Relaxed surfaces of AgAu2Th (Pmmn)

Miller indices refer to the conventional cell with roughly a = 5.2 Å, b = 6.9 Å, c = 4.9 Å. A slab's termination, or an adsorbate's site, needn't be the most stable one. Unless it was free, the lattice is the bulk crystal's, which may come from another functional.

A (001) slab (4 Ag, 8 Au and 4 Th atoms), relaxed in RPBE with the first 8 atoms held:
16
Lattice="5.1812 0 0 0 6.9542 0 0 0 23.7315" pbc="T T F"
Au 1.295 3.492 6.56
Au 1.295 6.94 6.56
Ag 3.886 5.216 6.901
Th 3.886 1.739 7.252
Th 1.295 5.216 9.053
Ag 1.295 1.739 9.156
Au 3.886 3.57 9.63
Au 3.886 6.861 9.63
Au 1.295 0.085 11.62
Au 1.295 3.392 11.62
Ag 3.886 5.216 12.023
Th 3.886 1.739 12.217
Th 1.295 5.216 13.988
Ag 1.295 1.739 14.353
Au 3.886 0.007 14.689
Au 3.886 3.47 14.689

A (001) slab with C added as an adsorbate (4 Ag, 8 Au, 1 C and 4 Th atoms), relaxed in RPBE with the first 8 atoms held:
17
Lattice="5.1812 0 0 0 6.9542 0 0 0 23.7315" pbc="T T F"
Au 1.295 3.492 6.56
Au 1.295 6.94 6.56
Ag 3.886 5.216 6.901
Th 3.886 1.739 7.252
Th 1.295 5.216 9.053
Ag 1.295 1.739 9.156
Au 3.886 3.57 9.63
Au 3.886 6.861 9.63
Au 0.864 0.026 11.641
Au 0.864 3.451 11.641
Th 3.393 1.739 12.093
Ag 3.408 5.216 12.068
Th 0.877 5.216 14.146
Ag 0.805 1.739 14.262
C 3.658 5.217 14.437
Au 3.369 0.357 14.783
Au 3.369 3.122 14.783

A (001) slab (4 Ag, 8 Au and 4 Th atoms), relaxed in RPBE with the first 8 atoms held:
16
Lattice="5.1812 0 0 0 6.9542 0 0 0 23.7315" pbc="T T F"
Au 1.295 3.492 6.56
Au 1.295 6.94 6.56
Ag 3.886 5.216 6.901
Th 3.886 1.739 7.252
Th 1.295 5.216 9.053
Ag 1.295 1.739 9.156
Au 3.886 3.57 9.63
Au 3.886 6.861 9.63
Au 0.85 0.048 11.648
Au 0.85 3.429 11.648
Ag 3.354 5.216 12.002
Th 3.402 1.739 12.168
Th 0.84 5.216 14.032
Ag 0.826 1.739 14.294
Au 3.432 0.019 14.674
Au 3.432 3.458 14.674
